Relaxed crystal structures

PdAgGa2 (F-43m), relaxed in r2SCAN:
{"group": "F-43m", "cell": {"a": 6.368}, "sites": [["Pd", "4a", 0, 0, 0], ["Ag", "4c", 0.25, 0.25, 0.25], ["Ga", "4b", 0.5, 0.5, 0.5], ["Ga", "4d", 0.75, 0.75, 0.75]]}

PdAgGa2 (P4/mmm), relaxed in r2SCAN:
{"group": "P4/mmm", "cell": {"a": 3.146, "c": 6.341}, "sites": [["Pd", "1a", 0, 0, 0], ["Ag", "1b", 0, 0, 0.5], ["Ga", "2h", 0.5, 0.5, 0.2296]]}

PdAgGa2 (P-3m1), relaxed in r2SCAN:
{"group": "P-3m1", "cell": {"a": 4.266, "c": 8.551}, "sites": [["Ga", "1a", 0, 0, 0], ["Pd", "2d", "1/3", "2/3", 0.0903], ["Ga", "2d", "1/3", "2/3", 0.776], ["Ag", "2d", "1/3", "2/3", 0.4046], ["Ga", "1b", 0, 0, 0.5]]}

PdAgGa2 (P4/nmm), relaxed in r2SCAN:
{"group": "P4/nmm", "origin": 2, "cell": {"a": 4.216, "c": 22.609}, "sites": [["Pd", "2c", 0.25, 0.25, 0.0019], ["Ga", "4f", 0.75, 0.25, 0.0722], ["Pd", "2c", 0.25, 0.25, 0.1357], ["Ga", "4f", 0.75, 0.25, 0.2017], ["Pd", "2c", 0.25, 0.25, 0.7316], ["Ga", "4f", 0.75, 0.25, 0.3303], ["Ag", "2c", 0.25, 0.25, 0.4113], ["Ag", "2c", 0.25, 0.25, 0.5876], ["Ag", "2b", 0.75, 0.25, 0.5]]}

PdAgGa2 (C2/m), relaxed in r2SCAN:
{"group": "C2/m", "cell": {"a": 12.671, "b": 4.251, "c": 14.817, "beta": 98.26}, "sites": [["Pd", "4i", 0.3296, 0, -0.0026], ["Ga", "4i", 0.1838, 0, 0.1032], ["Ga", "4i", 0.5071, 0, 0.0989], ["Ga", "4i", 0.8608, 0, 0.1072], ["Pd", "4i", 0.0391, 0, 0.212], ["Pd", "4i", 0.6956, 0, 0.2025], ["Ga", "4i", 0.232, 0, 0.3066], ["Ga", "4i", 0.5422, 0, 0.3094], ["Ga", "4i", 0.8795, 0, 0.3001], ["Ag", "4i", 0.0715, 0, 0.4288], ["Ag", "4i", 0.4056, 0, 0.4326], ["Ag", "4i", 0.738, 0, 0.4331]]}

PdAgGa2 (P4/nmm), relaxed in r2SCAN:
{"group": "P4/nmm", "origin": 2, "cell": {"a": 4.18, "c": 70.513}, "sites": [["Pd", "2c", 0.25, 0.25, 0], ["Pd", "2c", 0.25, 0.25, 0.0441], ["Pd", "2c", 0.25, 0.25, 0.9135], ["Pd", "2c", 0.25, 0.25, 0.1283], ["Pd", "2c", 0.25, 0.25, 0.8297], ["Pd", "2c", 0.25, 0.25, 0.2123], ["Pd", "2c", 0.25, 0.25, 0.7457], ["Pd", "2c", 0.25, 0.25, 0.2965], ["Pd", "2c", 0.25, 0.25, 0.661], ["Ga", "4f", 0.75, 0.25, 0.0234], ["Ga", "4f", 0.75, 0.25, 0.0653], ["Ga", "4f", 0.75, 0.25, 0.1072], ["Ga", "4f", 0.75, 0.25, 0.1493], ["Ga", "4f", 0.75, 0.25, 0.1914], ["Ga", "4f", 0.75, 0.25, 0.2333], ["Ga", "4f", 0.75, 0.25, 0.2754], ["Ga", "4f", 0.75, 0.25, 0.3177], ["Ga", "4f", 0.75, 0.25, 0.3597], ["Ag", "2c", 0.25, 0.25, 0.3859], ["Ag", "2c", 0.25, 0.25, 0.6131], ["Ag", "4f", 0.75, 0.25, 0.4152], ["Ag", "2c", 0.25, 0.25, 0.4435], ["Ag", "2c", 0.25, 0.25, 0.5566], ["Ag", "4f", 0.75, 0.25, 0.4718], ["Ag", "2c", 0.25, 0.25, 0.5]]}

PdAgGa2 (C2/m), relaxed in r2SCAN:
{"group": "C2/m", "cell": {"a": 12.763, "b": 4.247, "c": 48.631, "beta": 89.98}, "sites": [["Ga", "2a", 0, 0, 0], ["Ga", "4i", 0.3242, 0, -0.0018], ["Pd", "4i", 0.4939, 0, 0.0299], ["Pd", "4i", 0.8378, 0, 0.0317], ["Ga", "4i", 0.0069, 0, 0.0635], ["Ga", "4i", 0.3316, 0, 0.0615], ["Ga", "4i", 0.6558, 0, 0.0597], ["Pd", "4i", 0.1692, 0, 0.0931], ["Pd", "4i", 0.8251, 0, 0.0916], ["Ga", "4i", -0.0128, 0, 0.1214], ["Ga", "4i", 0.3386, 0, 0.125], ["Ga", "4i", 0.6619, 0, 0.1231], ["Pd", "4i", 0.157, 0, 0.153], ["Pd", "4i", 0.5, 0, 0.155], ["Ga", "4i", -0.0065, 0, 0.1846], ["Ga", "4i", 0.3181, 0, 0.1832], ["Ga", "4i", 0.6702, 0, 0.1864], ["Pd", "4i", 0.4884, 0, 0.2147], ["Pd", "4i", 0.8306, 0, 0.2168], ["Ga", "4i", 0.0018, 0, 0.2475], ["Ga", "4i", 0.3261, 0, 0.2467], ["Ga", "4i", 0.6505, 0, 0.2447], ["Pd", "4i", 0.1626, 0, 0.2788], ["Pd", "4i", 0.8187, 0, 0.2775], ["Ga", "4i", -0.0118, 0, 0.3048], ["Ga", "4i", 0.3394, 0, 0.308], ["Ga", "4i", 0.6429, 0, 0.3081], ["Ag", "4i", 0.1518, 0, 0.3439], ["Ag", "4i", 0.4875, 0, 0.3465], ["Ag", "4i", 0.8196, 0, 0.3449], ["Ga", "4i", -0.0127, 0, 0.3852], ["Ag", "4i", 0.3139, 0, 0.3845], ["Ag", "4i", 0.6549, 0, 0.3857], ["Ga", "4i", 0.157, 0, 0.4234], ["Ag", "4i", 0.4837, 0, 0.4224], ["Ag", "4i", 0.8289, 0, 0.4245], ["Ag", "4i", 0.002, 0, 0.463], ["Ga", "4i", 0.3268, 0, 0.4617], ["Ag", "4i", 0.6554, 0, 0.4606], ["Ga", "2d", 0.5, 0, 0.5], ["Ag", "4i", 0.1726, 0, 0.5016]]}

PdAgGa2 (P42/mnm), relaxed in r2SCAN:
{"group": "P4_2/mnm", "cell": {"a": 7.06, "c": 5.714}, "sites": [["Pd", "4f", 0.3588, 0.3588, 0], ["Ag", "4c", 0, 0.5, 0], ["Ga", "8j", 0.1546, 0.1546, 0.244]]}

PdAgGa2 (P21), relaxed in r2SCAN:
{"group": "P2_1", "cell": {"a": 5.046, "b": 5.033, "c": 4.967, "beta": 90.22}, "sites": [["Pd", "2a", 0.1562, 0.142, 0.8875], ["Ag", "2a", 0.3623, 0.8589, 0.3985], ["Ga", "2a", 0.8603, 0.8392, 0.6071], ["Ga", "2a", 0.6728, 0.1449, 0.0848]]}

PdAgGa2 (P21), relaxed in r2SCAN:
{"group": "P2_1", "cell": {"a": 4.99, "b": 4.953, "c": 10.294, "beta": 92.16}, "sites": [["Pd", "2a", 0.1404, 0.142, 0.9515], ["Pd", "2a", 0.3781, 0.8705, 0.1924], ["Ag", "2a", 0.1291, 0.1871, 0.4535], ["Ag", "2a", 0.3455, 0.8659, 0.697], ["Ga", "2a", 0.878, 0.8646, 0.2742], ["Ga", "2a", 0.8341, 0.8495, 0.8083], ["Ga", "2a", 0.6575, 0.1519, 0.0366], ["Ga", "2a", 0.6411, 0.2002, 0.5649]]}

PdAgGa2 (C2/m), relaxed in r2SCAN:
{"group": "C2/m", "cell": {"a": 12.73, "b": 4.284, "c": 19.327, "beta": 90.53}, "sites": [["Ga", "2a", 0, 0, 0], ["Ga", "4i", 0.3234, 0, -0.0033], ["Pd", "4i", 0.4955, 0, 0.0747], ["Pd", "4i", 0.8375, 0, 0.0807], ["Ga", "4i", 0.0103, 0, 0.1565], ["Ga", "4i", 0.3343, 0, 0.1551], ["Ga", "4i", 0.6581, 0, 0.1507], ["Pd", "4i", 0.1722, 0, 0.2358], ["Pd", "4i", 0.8273, 0, 0.2331], ["Ga", "4i", -0.001, 0, 0.301], ["Ga", "4i", 0.3498, 0, 0.3081], ["Ga", "4i", 0.6516, 0, 0.3082], ["Ag", "4i", 0.1655, 0, 0.3983], ["Ag", "4i", 0.4998, 0, 0.4042], ["Ag", "4i", 0.8322, 0, 0.3992], ["Ga", "2c", 0, 0, 0.5], ["Ag", "4i", 0.3314, 0, 0.4999]]}

Pd8Ag9Ga15 (C2/m), no spin, relaxed in r2SCAN:
{"group": "C2/m", "cell": {"a": 12.708, "b": 4.275, "c": 19.432, "beta": 90.31}, "sites": [["Ga", "2a", 0, 0, 0], ["Ga", "4i", 0.3232, 0, -0.0031], ["Pd", "4i", 0.4954, 0, 0.0744], ["Pd", "4i", 0.8372, 0, 0.0804], ["Ga", "4i", 0.0093, 0, 0.157], ["Ga", "4i", 0.3337, 0, 0.1544], ["Ga", "4i", 0.6575, 0, 0.15], ["Pd", "4i", 0.1714, 0, 0.2345], ["Pd", "4i", 0.8276, 0, 0.2317], ["Ga", "4i", -0.0019, 0, 0.3021], ["Ga", "4i", 0.3489, 0, 0.3068], ["Ga", "4i", 0.6526, 0, 0.3067], ["Ag", "4i", 0.1682, 0, 0.3974], ["Ag", "4i", 0.5002, 0, 0.4011], ["Ag", "4i", 0.8303, 0, 0.3987], ["Ag", "2c", 0, 0, 0.5], ["Ag", "4i", 0.3328, 0, 0.4999]]}

PdAgGa2 (C2/m), relaxed in r2SCAN:
{"group": "C2/m", "cell": {"a": 12.685, "b": 4.252, "c": 44.028, "beta": 92.82}, "sites": [["Pd", "4i", 0.3282, 0, -0.0011], ["Ga", "4i", 0.1721, 0, 0.0342], ["Ga", "4i", 0.4956, 0, 0.0323], ["Ga", "4i", 0.8485, 0, 0.036], ["Pd", "4i", 0.0157, 0, 0.0693], ["Pd", "4i", 0.6721, 0, 0.0672], ["Ga", "4i", 0.1924, 0, 0.1043], ["Ga", "4i", 0.5153, 0, 0.1024], ["Ga", "4i", 0.8395, 0, 0.1007], ["Pd", "4i", 0.0162, 0, 0.1354], ["Pd", "4i", 0.3594, 0, 0.1378], ["Ga", "4i", 0.1831, 0, 0.1691], ["Ga", "4i", 0.5365, 0, 0.1724], ["Ga", "4i", 0.8592, 0, 0.1707], ["Pd", "4i", 0.3605, 0, 0.2039], ["Pd", "4i", 0.7027, 0, 0.2061], ["Ga", "4i", 0.2039, 0, 0.2392], ["Ga", "4i", 0.528, 0, 0.2375], ["Ga", "4i", 0.8801, 0, 0.2406], ["Pd", "4i", 0.0475, 0, 0.2748], ["Pd", "4i", 0.7046, 0, 0.273], ["Ga", "4i", 0.2296, 0, 0.307], ["Ga", "4i", 0.5372, 0, 0.3074], ["Ga", "4i", 0.8792, 0, 0.3049], ["Ag", "4i", 0.0569, 0, 0.3474], ["Ag", "4i", 0.3887, 0, 0.3483], ["Ag", "4i", 0.7208, 0, 0.3484], ["Ag", "4i", 0.2302, 0, 0.3937], ["Ag", "4i", 0.5628, 0, 0.3933], ["Ag", "4i", 0.8975, 0, 0.3941], ["Ga", "4i", 0.0726, 0, 0.4355], ["Ga", "4i", 0.4049, 0, 0.4355], ["Ga", "4i", 0.7367, 0, 0.4356], ["Ag", "4i", 0.2457, 0, 0.4773], ["Ag", "4i", 0.5791, 0, 0.4774], ["Ag", "4i", 0.9129, 0, 0.4767]]}

PdAgGa2 (C2/m), relaxed in r2SCAN:
{"group": "C2/m", "cell": {"a": 21.359, "b": 4.254, "c": 22.143, "beta": 89.44}, "sites": [["Pd", "2a", 0, 0, 0], ["Pd", "4i", 0.2019, 0, 0.0013], ["Ga", "4i", 0.096, 0, 0.0647], ["Ga", "4i", 0.3064, 0, 0.0688], ["Ga", "4i", 0.5053, 0, 0.067], ["Ga", "4i", 0.7007, 0, 0.0665], ["Ga", "4i", 0.898, 0, 0.0644], ["Pd", "4i", 0.2004, 0, 0.1327], ["Pd", "4i", 0.4036, 0, 0.1314], ["Pd", "4i", 0.6035, 0, 0.1353], ["Ga", "4i", 0.103, 0, 0.2011], ["Ga", "4i", 0.3015, 0, 0.1967], ["Ga", "4i", 0.4979, 0, 0.1977], ["Ga", "4i", 0.7074, 0, 0.2023], ["Ga", "4i", 0.9063, 0, 0.1988], ["Pd", "4i", 0.0052, 0, 0.2693], ["Pd", "4i", 0.5994, 0, 0.2691], ["Pd", "4i", 0.8057, 0, 0.2648], ["Ga", "4i", 0.1115, 0, 0.3334], ["Ga", "4i", 0.3043, 0, 0.3262], ["Ga", "4i", 0.492, 0, 0.3326], ["Ga", "4i", 0.703, 0, 0.3275], ["Ga", "4i", 0.9027, 0, 0.329], ["Ag", "4i", 0.0016, 0, 0.4127], ["Ag", "4i", 0.2059, 0, 0.4101], ["Ag", "4i", 0.3976, 0, 0.4124], ["Ag", "4i", 0.5987, 0, 0.4113], ["Ag", "4i", 0.8016, 0, 0.4113], ["Ag", "4i", 0.1012, 0, 0.4988], ["Ag", "4i", 0.3, 0, 0.5017], ["Ag", "2d", 0.5, 0, 0.5]]}

PdAgGa2 (P21/m), relaxed in r2SCAN:
{"group": "P2_1/m", "cell": {"a": 5.937, "b": 3.315, "c": 6.741, "beta": 89.05}, "sites": [["Pd", "2e", 0.0104, 0.25, 0.1905], ["Ag", "2e", 0.5063, 0.25, 0.3162], ["Ga", "2e", 0.161, 0.25, 0.5636], ["Ga", "2e", 0.6943, 0.25, 0.947]]}

AgGa (Pnma), no spin, relaxed in r2SCAN:
{"group": "Pnma", "cell": {"a": 6.555, "b": 3.063, "c": 6.954}, "sites": [["Ag", "4c", 0.0113, 0.25, 0.1773], ["Ga", "4c", 0.1694, 0.25, 0.5445]]}

PdAgGa2 (Pmc21), relaxed in r2SCAN:
{"group": "Pmc2_1", "cell": {"a": 3.264, "b": 6.77, "c": 5.988}, "sites": [["Pd", "2a", 0, 0.9284, 0.01], ["Ag", "2b", 0.5, 0.56, 0.9946], ["Ga", "2a", 0, 0.2856, 0.1704], ["Ga", "2b", 0.5, 0.1696, 0.8209]]}

PdAgGa2 (Amm2), relaxed in r2SCAN:
{"group": "Amm2", "cell": {"a": 8.261, "b": 3.195, "c": 14.814}, "sites": [["Pd", "2a", 0, 0, 0], ["Pd", "2a", 0, 0, 0.1967], ["Pd", "2b", 0.5, 0, 0.5607], ["Ag", "2b", 0.5, 0, 0.3642], ["Ag", "4c", 0.2476, 0, 0.7843], ["Ga", "2a", 0, 0, 0.3659], ["Ga", "2b", 0.5, 0, 0.1918], ["Ga", "4c", 0.1837, 0, 0.6043], ["Ga", "4c", 0.3072, 0, 0.9677]]}
